Relaxed point defects in Ba2YTaO6 (I4/m)

Each is one defect in a periodic cell, named by the atoms that it adds and removes. Nearby atoms may have rearranged, and its site needn't be the most stable one. Unless it was free, the lattice is the bulk crystal's, which may come from another functional.

One Ta vacancy (Ba12O36Ta5Y6, net moment 1 μB), relaxed in r2SCAN:
59
Lattice="8.9481 2.9827 -4.2403 -2.9827 8.9481 -4.2403 20.879 14.9136 -4.2403" pbc="T T T"
O 23.953 24.02 -10.693
Ba 20.944 23.849 -10.594
O 21.033 20.865 -10.473
O 13.399 16.428 -8.712
O 19.734 16.515 -8.605
O 19.392 19.623 -8.57
O 19.636 22.412 -8.588
Ta 9.007 14.901 -8.451
O 16.666 16.231 -8.509
O 10.401 16.287 -8.455
Y 17.98 17.873 -8.52
O 16.231 19.357 -8.458
O 25.366 19.611 -8.528
Ta 14.954 20.897 -8.467
Ta 20.914 20.864 -8.496
O 16.527 22.127 -8.485
O 7.515 13.538 -8.424
O 10.443 13.486 -8.407
Y 23.889 17.87 -8.448
O 22.185 19.356 -8.364
O 22.475 16.113 -8.273
Ba 14.935 17.36 -6.729
Ba 5.989 8.736 -6.534
O 8.866 8.957 -6.488
O 20.728 14.946 -6.481
O 8.919 14.972 -6.493
Ba 20.888 11.908 -6.383
Ba 17.79 14.922 -6.434
Ba 12.076 14.965 -6.413
Ba 11.965 8.901 -6.344
Ba 8.977 11.964 -6.339
O 12.157 11.996 -6.271
Ba 14.972 11.995 -6.289
O 17.922 12.021 -6.255
O 14.727 14.706 -6.295
Ba 5.983 14.771 -6.252
Ba 20.931 17.868 -6.342
O 6.128 11.59 -6.163
O 18.06 17.861 -6.231
O 5.941 11.033 -4.904
O 7.109 10.454 -4.464
O 10.631 7.465 -4.318
O 4.825 7.626 -4.321
Y 2.966 8.785 -4.271
Y 9.014 8.88 -4.265
Y 14.91 8.982 -4.253
O 10.366 10.703 -4.348
Ta 11.961 11.956 -4.26
Y 20.889 14.877 -4.337
Ta 5.995 5.993 -4.23
O 7.55 7.25 -4.186
O 13.15 10.387 -4.155
O 16.406 10.688 -4.234
O 16.684 13.477 -4.224
O 1.55 7.274 -4.131
O 7.325 4.474 -4.048
O 5.816 6.063 -2.26
Ba 5.965 3.08 -2.097
O 3.06 2.928 -1.943
